Relaxed crystal structures

CoRhAs (Pnma), relaxed in r2SCAN:
{"group": "Pnma", "cell": {"a": 6.078, "b": 3.801, "c": 7.225}, "sites": [["Rh", "4c", 0.1445, 0.25, 0.0724], ["Co", "4c", 0.038, 0.25, 0.6755], ["As", "4c", 0.2398, 0.25, 0.3881]]}

CoRhAs (Pnma), relaxed in PBEsol:
{"group": "Pnma", "cell": {"a": 5.359, "b": 3.862, "c": 7.439}, "sites": [["Rh", "4c", 0.1586, 0.25, 0.0741], ["Co", "4c", 0.0291, 0.25, 0.6907], ["As", "4c", 0.2068, 0.25, 0.3949]]}

Co2Rh (Pnma), relaxed in r2SCAN:
{"group": "Pnma", "cell": {"a": 4.51, "b": 4.139, "c": 7.69}, "sites": [["Rh", "4c", 0.349, 0.25, 0.3423], ["Co", "4c", 0.3463, 0.25, -0.0022], ["Co", "4c", 0.3165, 0.25, 0.6723]]}

Co2Rh (Pnma), relaxed in r2SCAN:
{"group": "Pnma", "cell": {"a": 6.132, "b": 2.731, "c": 8.65}, "sites": [["Rh", "4c", 0.1557, 0.25, 0.0779], ["Co", "4c", 0.0875, 0.25, 0.3995], ["Co", "4c", 0.1321, 0.25, 0.7748]]}

Co2Rh (Pnma), relaxed in PBEsol:
{"group": "Pnma", "cell": {"a": 6.194, "b": 2.613, "c": 8.63}, "sites": [["Rh", "4c", 0.1578, 0.25, 0.0774], ["Co", "4c", 0.0722, 0.25, 0.3942], ["Co", "4c", 0.1365, 0.25, 0.7841]]}

Co2Rh (I4/mmm), relaxed in r2SCAN:
{"group": "I4/mmm", "cell": {"a": 2.885, "c": 8.805}, "sites": [["Rh", "2a", 0, 0, 0], ["Co", "4e", 0, 0, 0.3209]]}

Co2Rh (P63/mmc), relaxed in r2SCAN:
{"group": "P6_3/mmc", "cell": {"a": 4.668, "c": 7.62}, "sites": [["Rh", "4f", "1/3", "2/3", 0.0637], ["Co", "2a", 0, 0, 0], ["Co", "6h", 0.83, 0.66, 0.25]]}

Co2Rh (Fd-3m), relaxed in r2SCAN:
{"group": "Fd-3m", "origin": 2, "cell": {"a": 6.606}, "sites": [["Rh", "8a", 0.125, 0.125, 0.125], ["Co", "16d", 0.5, 0.5, 0.5]]}
